Relaxed structures from a DFT study of the I2 stacking fault on (0001) in a random wurtzite Ga0.917B0.083N alloy

They can include metastable forms and reference structures, such as a clean host or a free molecule. Learned potentials proposed many of the starting structures, and made any amorphous part.

The alloy (B6Ga66N72), relaxed in r2SCAN:
144
Lattice="9.392 -5.4225 0 0 10.8449 0 -1.5653 -0.9037 15.3261" pbc="T T T"
Ga 4.692 2.625 0.248
Ga 7.79 -2.658 0.321
Ga -0.027 -0.023 0.34
B 6.321 0.033 0.302
Ga 3.211 0.057 0.286
Ga 1.568 2.697 0.289
Ga 3.144 5.423 0.327
Ga 6.262 5.402 0.323
Ga 1.59 8.149 0.343
Ga 4.778 -2.632 0.369
Ga 9.295 0.026 0.411
Ga 7.801 2.586 0.372
N 6.481 0.115 2.146
N 7.827 -2.725 2.223
N 3.171 0.034 2.224
N 1.523 2.73 2.247
N 4.672 2.703 2.185
N 4.757 -2.674 2.306
N -0.044 -0.045 2.287
N 7.823 2.439 2.327
N 3.098 5.434 2.263
N 6.275 5.389 2.26
N 1.569 8.142 2.275
N -0.228 5.531 2.371
Ga 4.809 0.897 2.827
B 7.811 0.901 2.829
Ga 3.149 -1.788 2.892
Ga 6.356 -1.729 2.903
Ga 1.561 0.892 2.878
Ga 6.275 3.543 2.851
Ga -0.079 3.631 2.942
Ga 3.122 3.603 2.884
Ga 1.491 6.329 2.905
Ga 4.701 6.322 2.911
Ga -0.049 8.96 2.917
Ga 7.803 -4.487 2.953
N 7.79 0.91 4.531
N 3.169 -1.82 4.828
N 1.57 0.888 4.806
N 4.744 0.89 4.779
N 3.103 3.582 4.821
N 6.259 3.651 4.762
N 1.521 6.292 4.833
N 4.694 6.294 4.846
N 7.795 -4.282 4.922
N 6.49 -1.933 4.888
N -0.23 3.47 4.907
N -0.045 9.051 4.851
Ga 4.776 -2.73 5.443
B 7.815 -2.73 5.447
Ga 3.165 0.011 5.44
Ga 6.322 -0.04 5.393
Ga -0.036 0.056 5.445
Ga 7.761 2.688 5.435
Ga -0.108 5.386 5.376
Ga 1.5 2.698 5.454
Ga 4.73 2.723 5.46
Ga 3.107 5.398 5.467
Ga 6.277 5.419 5.514
Ga 1.555 8.136 5.461
N 7.814 -2.755 7.115
N 6.255 0.015 7.337
N -0.065 5.461 7.326
N 4.703 -2.755 7.375
N 0.002 0.008 7.361
N 3.19 0.05 7.375
N 1.617 2.735 7.382
N 4.91 2.839 7.41
N 7.575 2.829 7.447
N 3.112 5.397 7.4
N 1.521 8.16 7.394
N 6.248 5.144 7.483
Ga 6.292 -1.816 7.926
Ga -0.026 3.602 7.932
Ga 7.795 -4.557 7.964
Ga 3.14 -1.784 8.01
Ga 1.575 0.907 7.984
Ga 4.747 1 8.042
Ga 7.775 0.963 8.011
B 6.196 3.575 7.98
Ga 1.539 6.325 7.995
Ga 4.711 6.259 8.013
Ga -0.095 9.057 8.013
Ga 3.228 3.591 8.06
N 6.051 3.486 9.767
N 7.811 -4.523 9.913
N 6.268 -1.758 9.875
N 3.146 -1.73 9.949
N 1.562 0.901 9.884
N 7.838 0.907 9.928
N 0.038 3.589 9.899
N 1.598 6.309 9.931
N 4.698 6.337 9.933
N 4.685 1.158 10.005
N 3.347 3.464 10.019
N -0.034 9.052 9.953
Ga 4.707 -2.687 10.548
Ga 6.233 0.068 10.549
B 4.697 2.694 10.487
Ga 7.733 2.733 10.508
Ga 6.234 5.327 10.484
Ga 7.814 -2.697 10.565
Ga 0.027 0.035 10.593
Ga 3.119 0.101 10.614
Ga 1.619 2.659 10.591
Ga 0.012 5.41 10.553
Ga 3.175 5.358 10.554
Ga 1.578 8.151 10.574
N 4.728 2.699 12.19
N 6.307 5.402 12.435
N 4.675 -2.674 12.482
N 7.791 -2.684 12.506
N 6.234 0.026 12.473
N 7.868 2.746 12.451
N 0.034 5.387 12.487
N 3.134 5.371 12.474
N 1.616 8.16 12.521
N 0.219 0.146 12.552
N 2.908 0.154 12.574
N 1.552 2.462 12.558
Ga 3.145 3.519 13.024
Ga 7.881 -4.517 13.094
B 1.552 0.92 13.105
Ga 4.642 0.919 13.083
Ga 7.848 0.914 13.097
Ga 0.02 3.561 13.136
Ga 6.245 3.577 13.053
Ga 1.599 6.33 13.121
Ga 4.712 6.317 13.075
Ga 0.049 9.111 13.104
Ga 6.222 -1.763 13.164
Ga 3.151 -1.703 13.18
N 1.547 0.914 14.753
N 7.789 -4.514 15.022
N 0.041 -1.78 15.039
N 7.853 0.903 15.027
N 6.233 3.516 15.015
N 3.151 3.559 14.973
N 4.705 6.313 15.004
N 6.049 -1.665 15.121
N 4.704 0.655 15.079
N -0.06 3.641 15.076
N 1.63 6.369 15.055
N 3.398 -1.645 15.165

The alloy (B6Ga66N72), relaxed in r2SCAN:
144
Lattice="9.392 -5.4225 0 0 10.8449 0 0 1.8075 15.3266" pbc="T T T"
Ga 7.838 -2.726 0.347
Ga 3.144 0.051 0.273
Ga 9.363 0.056 0.322
Ga 1.584 2.679 0.296
Ga 4.75 2.712 0.267
B 7.873 2.739 0.275
Ga 3.123 5.432 0.338
Ga 6.282 5.356 0.311
Ga 4.695 8.158 0.341
Ga 6.339 0.088 0.357
Ga 9.358 5.294 0.373
Ga 1.455 8.166 0.409
N 8.037 2.818 2.146
N 3.13 0.025 2.222
N 4.721 2.714 2.208
N 0.005 5.412 2.224
N 6.25 5.42 2.232
N 7.85 -2.744 2.279
N 6.322 0.039 2.297
N 1.549 2.663 2.254
N 9.382 5.147 2.326
N 3.084 5.455 2.283
N 4.659 8.156 2.274
N 1.329 8.245 2.37
Ga 6.363 3.595 2.82
B 9.37 3.612 2.829
Ga 6.272 -1.808 2.913
Ga 9.39 -1.777 2.941
Ga 1.519 0.829 2.9
Ga 4.709 0.908 2.891
Ga 7.92 0.979 2.903
Ga 3.134 3.605 2.877
Ga 4.69 6.326 2.9
Ga 7.851 6.258 2.876
Ga 3.048 9.057 2.887
Ga 1.482 6.352 2.956
N 9.352 3.622 4.531
N 6.262 -1.836 4.848
N 1.522 0.92 4.838
N 4.733 0.886 4.827
N 3.139 3.601 4.806
N 6.304 3.597 4.775
N 4.669 6.299 4.833
N 7.83 6.364 4.779
N 3.083 9.012 4.821
N 9.368 -1.57 4.916
N 8.055 0.777 4.889
N 1.334 6.185 4.916
Ga 6.342 -0.019 5.448
B 9.383 -0.018 5.448
Ga 4.729 2.718 5.441
Ga 7.885 2.67 5.39
Ga 1.533 2.767 5.442
Ga 9.332 5.4 5.437
Ga 1.457 8.102 5.374
Ga 7.847 -2.71 5.513
Ga 3.118 0.004 5.463
Ga 3.067 5.41 5.457
Ga 6.296 5.432 5.461
Ga 4.67 8.118 5.465
N 9.379 -0.049 7.119
N 7.819 2.725 7.335
N 1.499 8.172 7.323
N 3.085 0.025 7.397
N 6.267 -0.045 7.381
N 1.57 2.718 7.358
N 4.756 2.76 7.376
N 3.182 5.443 7.386
N 6.475 5.55 7.411
N 9.141 5.54 7.447
N 4.676 8.113 7.398
N 7.813 -2.989 7.482
Ga 7.858 0.894 7.927
Ga 1.541 6.315 7.932
Ga 6.277 -1.878 8.017
Ga 9.361 -1.854 7.964
Ga 1.467 0.925 8.012
Ga 4.704 0.929 8.014
Ga 3.143 3.615 7.988
Ga 6.312 3.713 8.043
Ga 9.338 3.673 8.009
B 7.76 6.289 7.98
Ga 3.1 9.032 7.995
Ga 4.793 6.306 8.056
N 7.616 6.201 9.763
N 6.264 -1.806 9.939
N 9.379 -1.831 9.913
N 1.525 0.919 9.948
N 7.84 0.947 9.877
N 3.135 3.606 9.891
N 1.609 6.303 9.901
N 0.004 9.04 9.926
N 3.149 9.009 9.93
N 4.71 0.984 9.956
N 6.255 3.876 10.005
N 4.913 6.185 10.015
Ga 7.8 -2.814 10.502
Ga 6.273 0.017 10.539
Ga 7.795 2.777 10.55
Ga 0.001 5.417 10.547
B 6.268 5.422 10.483
Ga 9.293 5.443 10.504
Ga 3.131 0.008 10.552
Ga 1.601 2.741 10.603
Ga 4.701 2.822 10.627
Ga 3.194 5.369 10.584
Ga 1.559 8.123 10.569
Ga 4.73 8.075 10.562
N 6.298 5.443 12.17
N 0.032 10.879 12.444
N 7.871 -2.748 12.469
N 3.152 0.006 12.481
N 6.241 0.025 12.47
N 9.39 -0.022 12.475
N 7.788 2.721 12.475
N 3.139 5.17 12.549
N 1.545 8.102 12.515
N 4.672 8.1 12.487
N 1.812 2.845 12.567
N 4.52 2.884 12.602
Ga 4.707 6.248 13.021
Ga 6.269 -1.817 13.088
Ga 7.826 0.901 13.104
Ga 1.611 0.962 13.099
Ga 4.683 0.986 13.115
Ga 0.071 3.585 13.119
B 3.155 3.635 13.117
Ga 9.357 3.648 13.138
Ga 6.256 3.705 13.099
Ga 1.599 6.252 13.112
Ga 7.814 6.269 13.083
Ga 3.115 9.043 13.135
N 3.17 3.641 14.77
N 6.267 -1.839 15.024
N 1.578 0.905 15.025
N 7.837 0.893 15.026
N 4.755 0.962 15.047
N 1.543 6.336 15.035
N 4.695 6.329 14.968
N 9.383 -1.898 15.062
N 6.517 3.781 15.11
N 9.173 3.755 15.101
N 7.82 6.057 15.071
N 3.064 9.076 15.08

The alloy (B6Ga66N72), relaxed in r2SCAN:
144
Lattice="9.392 -5.4225 0 0 10.8449 0 1.5653 -0.9037 15.3237" pbc="T T T"
Ga 4.726 -2.686 0.34
Ga 3.117 0.024 0.295
Ga 6.354 0.041 0.338
Ga 7.851 2.646 0.312
Ga 1.552 2.74 0.259
Ga 4.638 2.707 0.27
B 0.071 5.446 0.336
Ga 6.248 5.43 0.323
Ga 9.38 5.396 0.328
Ga 7.906 -2.642 0.375
Ga 3.037 5.443 0.396
Ga 1.552 8.018 0.389
N 0.222 5.529 2.141
N 1.58 2.685 2.176
N 4.624 2.735 2.231
N 7.817 2.71 2.233
N 4.705 -2.698 2.274
N 7.886 -2.683 2.31
N 3.095 -0.02 2.254
N 6.308 0.023 2.264
N 6.213 5.434 2.26
N 9.4 5.386 2.265
N 1.566 7.865 2.337
N 2.903 5.53 2.364
Ga 7.947 0.894 2.845
B 1.558 6.325 2.829
Ga 6.283 -1.797 2.91
Ga 9.496 -1.745 2.881
Ga 1.543 0.936 2.939
Ga 4.694 0.899 2.878
Ga 9.417 3.549 2.876
Ga 3.04 3.634 2.938
Ga 6.238 3.6 2.873
Ga 4.614 6.334 2.906
Ga 7.824 6.312 2.912
Ga 3.089 8.978 2.901
N 1.531 6.331 4.527
N 6.302 -1.823 4.842
N 4.703 0.89 4.806
N 7.879 0.889 4.791
N 6.229 3.581 4.813
N 9.395 3.654 4.779
N 4.65 6.295 4.834
N 7.824 6.292 4.846
N 3.089 9.058 4.839
N 9.625 -1.937 4.873
N 1.535 1.141 4.912
N 2.898 3.469 4.902
Ga 7.911 -2.733 5.442
Ga 6.296 0.01 5.445
Ga 9.457 -0.046 5.392
Ga 3.095 0.059 5.441
B 1.554 2.692 5.44
Ga 3.023 5.385 5.374
Ga 1.507 8.111 5.434
Ga 9.409 -5.422 5.517
Ga 4.629 2.699 5.451
Ga 7.859 2.725 5.461
Ga 6.236 5.398 5.464
Ga 4.684 8.138 5.465
N 1.551 2.666 7.11
N 9.385 0.013 7.335
N 3.063 5.46 7.322
N 7.836 -2.754 7.374
N 4.649 -2.685 7.4
N 3.133 0.006 7.358
N 6.318 0.049 7.383
N 4.747 2.734 7.377
N 8.038 2.84 7.412
N 6.244 5.398 7.396
N 1.312 8.25 7.445
N 9.377 5.146 7.486
Ga 9.423 -1.817 7.928
Ga 3.105 3.601 7.926
Ga 6.274 -1.787 8.015
Ga 1.535 0.864 7.96
Ga 4.702 0.909 7.986
Ga 7.878 1.001 8.045
B 9.325 3.576 7.98
Ga 4.669 6.32 7.99
Ga 7.84 6.263 8.017
Ga 1.511 6.384 8.01
Ga 3.028 9.057 8.015
Ga 6.355 3.594 8.059
N 9.181 3.489 9.769
N 7.829 -4.497 9.939
N 9.406 -1.759 9.876
N 1.555 0.893 9.905
N 4.684 0.906 9.888
N 3.173 3.589 9.888
N 1.572 6.324 9.926
N 4.727 6.297 9.923
N 6.281 -1.737 9.959
N 7.814 1.162 10.009
N 6.468 3.472 10.016
N 3.082 9.046 9.953
Ga 1.565 2.719 10.548
B 7.819 2.713 10.489
Ga 9.366 5.333 10.476
Ga 3.138 5.406 10.548
Ga 1.464 8.14 10.524
Ga 4.696 -2.707 10.55
Ga 7.854 -2.679 10.572
Ga 3.157 0.024 10.599
Ga 6.243 0.102 10.604
Ga 9.363 0.065 10.556
Ga 4.744 2.664 10.602
Ga 6.309 5.364 10.561
N 7.842 2.736 12.166
N 9.443 -5.432 12.422
N 4.719 -2.712 12.479
N 7.849 -2.643 12.523
N 9.352 0.022 12.484
N 1.564 2.717 12.475
N 3.159 5.378 12.479
N 6.282 5.393 12.486
N 1.589 8.122 12.481
N 3.352 0.114 12.563
N 6.029 0.157 12.561
N 4.672 2.47 12.582
Ga 7.754 0.971 13.027
Ga 6.257 3.546 13.048
Ga 9.369 3.593 13.034
Ga 7.868 -4.503 13.096
Ga 3.167 -1.778 13.115
Ga 6.24 -1.719 13.115
Ga 1.63 0.894 13.084
B 4.682 0.909 13.111
Ga 1.58 6.281 13.146
Ga 4.721 6.32 13.114
Ga 9.448 -1.761 13.192
Ga 3.134 3.574 13.163
N 4.659 0.917 14.759
N 7.89 -4.472 15.036
N 6.315 -1.766 15.045
N 1.564 0.88 15.008
N 7.809 0.939 14.97
N 6.204 3.637 15.013
N 9.372 3.568 14.981
N 4.727 6.328 15.04
N 2.926 3.743 15.117
N 1.583 6.063 15.115
N 3.119 8.956 15.059
N 9.664 -1.654 15.177

The alloy (B6Ga66N72), relaxed in r2SCAN:
144
Lattice="9.392 -5.4225 0 0 10.8449 0 0 -1.8075 15.3215" pbc="T T T"
Ga 7.829 -4.504 0.333
Ga 3.114 -1.829 0.35
Ga 1.593 0.933 0.273
Ga 4.761 0.91 0.258
B 7.891 0.879 0.329
Ga 6.322 3.543 0.34
Ga 3.15 3.558 0.274
Ga 9.351 3.58 0.332
Ga 4.694 6.29 0.312
Ga 6.297 -1.75 0.356
Ga 9.368 -1.695 0.406
Ga 1.455 6.288 0.387
N 8.025 0.803 2.082
N 1.57 0.948 2.223
N 4.727 0.891 2.201
N 3.108 3.569 2.239
N 7.829 -4.481 2.267
N 3.1 -1.856 2.281
N 6.29 -1.828 2.294
N 6.283 3.582 2.257
N 1.328 6.201 2.341
N 4.653 6.284 2.253
N 0.003 9.079 2.27
N 9.388 -1.537 2.358
Ga 6.365 0.023 2.815
B 9.386 0.014 2.817
Ga 7.87 2.629 2.819
Ga 4.702 -2.737 2.896
Ga 3.14 -0.004 2.863
Ga 0.003 0.052 2.938
Ga 1.497 2.747 2.934
Ga 4.696 2.69 2.886
Ga 3.042 5.39 2.876
Ga 6.263 5.402 2.9
Ga 1.508 8.076 2.917
Ga 7.894 -2.671 2.959
N 9.347 0.043 4.51
N 7.829 2.744 4.742
N 4.739 -2.731 4.833
N 3.14 0 4.794
N 6.305 0.015 4.768
N 4.663 2.688 4.821
N 3.079 5.393 4.811
N 6.26 5.393 4.837
N 9.372 -5.182 4.916
N 8.05 -2.841 4.915
N 1.33 2.579 4.904
N 1.531 8.159 4.85
Ga 4.733 -0.889 5.428
Ga 7.883 -0.928 5.376
Ga 1.54 -0.838 5.445
Ga 9.331 1.806 5.434
Ga 1.449 4.496 5.366
Ga 6.336 -3.641 5.461
B 9.382 -3.632 5.454
Ga 3.062 1.805 5.455
Ga 6.296 1.837 5.458
Ga 4.667 4.503 5.46
Ga 7.848 4.516 5.496
Ga 3.12 7.233 5.463
N 9.385 -3.66 7.115
N 7.819 -0.883 7.322
N 1.497 4.56 7.313
N 6.266 -3.661 7.385
N 1.573 -0.894 7.359
N 4.756 -0.854 7.366
N 3.184 1.832 7.383
N 6.477 1.944 7.407
N 9.139 1.933 7.442
N 4.677 4.499 7.393
N 3.085 7.254 7.399
N 7.815 4.244 7.474
Ga 7.859 -2.717 7.914
Ga 1.542 2.702 7.929
Ga 9.364 -5.461 7.958
Ga 4.704 -2.685 8.014
Ga 3.145 0.004 7.987
Ga 6.311 0.103 8.03
Ga 9.338 0.065 7.998
B 7.763 2.678 7.974
Ga 3.102 5.416 7.992
Ga 6.276 5.354 8.017
Ga 1.467 8.158 8.013
Ga 4.795 2.694 8.058
N 7.618 2.589 9.769
N 9.383 -5.43 9.905
N 7.837 -2.664 9.86
N 3.133 -0.009 9.89
N 1.61 2.685 9.895
N 0.009 5.426 9.91
N 3.155 5.388 9.925
N 6.261 5.434 9.94
N 4.71 -2.636 9.957
N 6.252 0.261 9.991
N 4.915 2.568 10.017
N 1.519 8.149 9.951
Ga 9.385 -3.603 10.549
Ga 7.796 -0.836 10.521
B 6.27 1.8 10.481
Ga 9.292 1.819 10.514
Ga 7.805 4.433 10.485
Ga 3.127 7.232 10.546
Ga 6.281 -3.588 10.551
Ga 1.594 -0.87 10.602
Ga 4.699 -0.799 10.62
Ga 3.194 1.753 10.587
Ga 1.562 4.505 10.556
Ga 4.737 4.456 10.567
N 6.307 1.807 12.177
N 7.79 -0.889 12.429
N 7.883 4.53 12.436
N 6.257 -3.564 12.493
N 9.372 -3.588 12.479
N 1.553 4.472 12.493
N 4.69 4.471 12.496
N 0.022 7.237 12.464
N 3.136 7.212 12.475
N 1.794 -0.768 12.57
N 4.508 -0.753 12.588
N 3.143 1.545 12.552
Ga 4.73 2.606 13.031
Ga 7.813 2.708 13.038
Ga 4.657 -2.655 13.111
Ga 0.066 0.031 13.117
B 3.155 0.001 13.114
Ga 6.26 0.036 13.097
Ga 9.354 -0.021 13.138
Ga 1.604 2.636 13.116
Ga 3.115 5.397 13.127
Ga 6.278 5.432 13.087
Ga 1.598 8.182 13.095
Ga 7.827 -2.649 13.162
N 3.176 -0.022 14.764
N 6.264 -5.383 15.022
N 4.688 -2.732 15.037
N 4.755 2.642 14.98
N 1.582 2.694 15.035
N 7.819 2.723 14.98
N 1.537 8.114 15.024
N 9.381 -5.337 15.06
N 7.838 -2.447 15.119
N 6.514 -0.13 15.102
N 9.177 -0.124 15.105
N 3.061 5.378 15.068

The alloy (B6Ga66N72), relaxed in r2SCAN:
144
Lattice="9.392 -5.4225 0 0 10.8449 0 1.5653 0.9037 15.3204" pbc="T T T"
Ga 6.268 -1.754 0.341
Ga 1.596 0.947 0.271
Ga 4.732 0.913 0.261
B 7.831 0.897 0.321
Ga 6.328 3.537 0.339
Ga 3.151 3.587 0.271
Ga 4.697 6.292 0.326
Ga 7.836 6.321 0.315
Ga 9.355 -1.725 0.356
Ga 9.391 3.537 0.367
Ga 1.491 6.361 0.407
Ga 3.073 9.007 0.403
N 7.839 0.896 1.999
N 4.655 0.883 2.21
N 1.587 0.963 2.228
N 3.123 3.637 2.224
N 7.852 6.286 2.246
N 6.215 -1.838 2.27
N 9.377 -1.763 2.281
N 9.623 3.493 2.329
N 6.314 3.583 2.259
N 4.671 6.285 2.278
N 1.554 6.594 2.366
N 2.902 8.915 2.361
Ga 6.283 0.014 2.804
Ga 7.919 2.667 2.833
Ga 7.818 -2.734 2.906
Ga 3.085 -0.044 2.892
Ga 9.416 0.064 2.895
Ga 4.698 2.704 2.871
Ga 1.554 2.768 2.941
Ga 3.05 5.449 2.934
Ga 6.268 5.396 2.896
Ga 9.454 5.378 2.85
Ga 4.611 8.109 2.9
B 1.561 8.15 2.895
N 1.557 8.158 4.56
N 7.827 -2.746 4.841
N 3.106 0.032 4.831
N 6.32 -0.003 4.764
N 4.704 2.704 4.799
N 7.876 2.685 4.777
N 6.239 5.389 4.83
N 9.409 5.466 4.762
N 4.659 8.101 4.83
N 9.601 -0.123 4.881
N 1.541 2.95 4.917
N 2.897 5.28 4.903
Ga 4.703 -0.892 5.436
Ga 7.899 -0.926 5.439
Ga 6.294 1.812 5.432
Ga 9.464 1.769 5.388
Ga 3.101 1.874 5.445
B 1.556 4.499 5.439
Ga 3.038 7.193 5.388
Ga 1.523 9.938 5.44
Ga 9.414 -3.612 5.514
Ga 4.631 4.509 5.456
Ga 7.875 4.531 5.45
Ga 6.242 7.206 5.469
N 1.553 4.477 7.108
N 9.389 1.825 7.331
N 3.072 7.266 7.328
N 4.658 -0.874 7.379
N 7.828 -0.947 7.369
N 3.137 1.82 7.359
N 6.32 1.854 7.368
N 4.75 4.542 7.384
N 8.048 4.649 7.402
N 6.248 7.207 7.399
N 1.32 10.066 7.443
N 9.382 -3.888 7.484
Ga 9.421 -0.01 7.916
Ga 3.107 5.409 7.934
Ga 7.843 -2.775 8.017
Ga 3.038 0.024 8.008
Ga 6.272 0.025 8.014
Ga 1.537 2.675 7.963
Ga 4.711 2.715 7.987
Ga 7.878 2.81 8.031
B 9.332 5.387 7.976
Ga 4.674 8.132 7.988
Ga 1.517 8.197 8
Ga 6.364 5.401 8.057
N 9.184 5.297 9.766
N 7.827 -2.696 9.939
N 3.085 0.016 9.944
N 9.399 0.043 9.863
N 1.555 2.706 9.911
N 4.698 2.705 9.89
N 3.174 5.396 9.899
N 1.575 8.137 9.912
N 4.722 8.103 9.922
N 6.275 0.075 9.954
N 7.816 2.971 9.992
N 6.481 5.278 10.016
Ga 9.368 -3.705 10.484
Ga 4.691 -0.899 10.544
Ga 9.361 1.874 10.521
B 7.836 4.511 10.48
Ga 1.467 9.952 10.513
Ga 7.842 -0.876 10.559
Ga 3.161 1.839 10.599
Ga 6.261 1.911 10.62
Ga 1.558 4.534 10.556
Ga 4.758 4.467 10.591
Ga 3.129 7.218 10.556
Ga 6.303 7.168 10.56
N 7.873 4.52 12.177
N 9.443 -3.615 12.435
N 9.351 1.822 12.427
N 4.695 -0.915 12.468
N 7.809 -0.852 12.503
N 1.545 4.551 12.49
N 3.121 7.191 12.494
N 6.255 7.183 12.487
N 1.591 9.945 12.462
N 3.36 1.942 12.564
N 6.063 1.957 12.587
N 4.702 4.266 12.559
Ga 6.297 5.323 13.029
Ga 9.388 5.407 13.049
Ga 7.841 -2.707 13.086
Ga 3.161 0.049 13.1
Ga 6.204 0.057 13.126
Ga 1.63 2.733 13.095
B 4.714 2.721 13.112
Ga 7.812 2.748 13.084
Ga 3.165 5.365 13.134
Ga 1.524 8.11 13.141
Ga 4.689 8.119 13.117
Ga 9.381 0.064 13.163
N 4.73 2.711 14.761
N 7.834 -2.684 15.021
N 3.098 -0.012 15.03
N 1.554 2.774 15.023
N 6.332 5.362 14.979
N 9.415 5.401 15.003
N 4.656 8.11 15.046
N 6.211 -0.025 15.06
N 9.377 0.261 15.119
N 8.044 2.583 15.071
N 10.731 2.574 15.105
N 3.139 5.451 15.069

The alloy (B6Ga66N72), relaxed in r2SCAN:
144
Lattice="9.392 -5.4225 0 0 10.8449 0 -1.5653 0.9037 15.3219" pbc="T T T"
Ga 7.833 -4.486 0.332
Ga 1.587 0.913 0.265
Ga 4.754 0.918 0.276
B 7.824 0.981 0.324
Ga 3.168 3.564 0.254
Ga 4.712 6.299 0.297
Ga 6.279 -1.722 0.354
Ga 6.357 3.54 0.38
Ga 9.302 3.55 0.369
Ga -0.034 3.698 0.363
Ga 1.48 6.303 0.362
Ga 3.107 9.015 0.352
N 7.818 1.151 2.11
N 1.557 0.87 2.217
N 4.714 0.898 2.235
N 3.186 3.567 2.202
N 4.718 6.274 2.232
N 7.835 -4.475 2.274
N 6.253 -1.775 2.276
N 6.496 3.494 2.325
N -0.016 3.647 2.284
N 1.526 6.294 2.3
N -0.232 8.916 2.328
N 3.081 9 2.283
B 7.824 2.723 2.81
Ga 3.142 -0.013 2.881
Ga 6.35 0.063 2.871
Ga 1.573 2.701 2.862
Ga 4.784 2.702 2.885
Ga 3.127 5.385 2.872
Ga 6.31 5.373 2.869
Ga -0.118 5.476 2.898
Ga 1.472 8.113 2.909
Ga 4.693 8.103 2.897
Ga -0.037 10.795 2.887
Ga 7.81 -2.662 2.967
N 7.82 2.697 4.507
N -0.022 0.018 4.829
N 3.179 -0.017 4.82
N 1.578 2.697 4.794
N 4.741 2.708 4.814
N 3.105 5.385 4.813
N 6.272 5.457 4.776
N 1.524 8.103 4.836
N 4.702 8.092 4.836
N 7.802 -2.478 4.932
N 6.493 -0.128 4.867
N -0.244 5.286 4.884
Ga 4.783 -0.931 5.435
B 7.819 -0.92 5.438
Ga 3.163 1.812 5.448
Ga 6.334 1.764 5.377
Ga -0.026 1.865 5.443
Ga 1.492 4.51 5.437
Ga 7.783 4.493 5.42
Ga -0.095 7.186 5.382
Ga 6.285 -3.618 5.522
Ga 1.565 -0.902 5.464
Ga 4.734 4.542 5.471
Ga 3.11 7.203 5.46
N 7.817 -0.944 7.11
N 6.259 1.823 7.323
N -0.061 7.265 7.325
N 1.523 -0.879 7.399
N 4.704 -0.949 7.368
N 0.006 1.814 7.358
N 3.188 1.853 7.38
N 1.616 4.541 7.372
N 7.58 4.636 7.435
N 4.912 4.653 7.414
N 3.115 7.206 7.393
N 6.25 6.956 7.489
Ga 6.294 -0.009 7.915
Ga -0.023 5.408 7.933
Ga 7.801 -2.746 7.96
Ga 3.143 0.021 8.016
Ga 1.576 2.716 7.987
Ga 4.749 2.81 8.03
Ga 7.777 2.772 7.999
B 6.197 5.387 7.981
Ga 1.541 8.126 7.993
Ga 4.71 8.069 8.016
Ga -0.099 10.865 8.011
Ga 3.226 5.402 8.057
N 6.055 5.299 9.763
N 4.694 -2.694 9.939
N 7.819 -2.714 9.909
N 6.27 0.047 9.861
N 1.564 2.706 9.89
N 7.836 2.715 9.913
N 0.045 5.395 9.901
N 1.592 8.101 9.929
N -0.049 10.86 9.948
N 3.145 0.073 9.958
N 4.687 2.972 9.991
N 3.348 5.279 10.015
Ga 1.558 -0.899 10.546
Ga 6.23 1.874 10.523
B 4.704 4.512 10.479
Ga 7.725 4.531 10.513
Ga 6.238 7.145 10.477
Ga 4.717 -0.872 10.559
Ga 7.816 -0.888 10.556
Ga 0.029 1.837 10.602
Ga 3.131 1.913 10.613
Ga 1.63 4.466 10.593
Ga -0.003 7.217 10.557
Ga 3.174 7.166 10.566
N 4.743 4.525 12.168
N 6.313 -3.603 12.425
N 6.219 1.828 12.431
N 7.797 -0.869 12.491
N 4.691 -0.84 12.502
N 7.841 4.528 12.462
N -0.014 7.189 12.495
N 3.131 7.182 12.496
N 1.563 9.932 12.475
N 0.23 1.935 12.571
N 2.936 1.962 12.58
N 1.58 4.26 12.561
Ga 3.176 5.319 13.038
Ga 6.244 5.425 13.04
Ga 4.718 -2.692 13.085
Ga 7.891 -2.687 13.097
Ga 0.019 0.039 13.112
Ga 3.083 0.067 13.111
B 1.588 2.709 13.114
Ga 7.784 2.696 13.138
Ga 4.681 2.759 13.079
Ga 0.037 5.351 13.116
Ga 1.557 8.115 13.114
Ga 6.254 0.081 13.187
N 1.605 2.685 14.767
N 4.71 -2.649 15.017
N 7.821 -2.647 15.025
N 3.103 -0.003 15.034
N 3.223 5.35 14.996
N 0.017 5.408 15.037
N 6.251 5.449 14.982
N 1.518 8.097 15.045
N 4.921 2.611 15.066
N 7.598 2.592 15.105
N -0.063 10.794 15.053
N 6.256 0.309 15.167
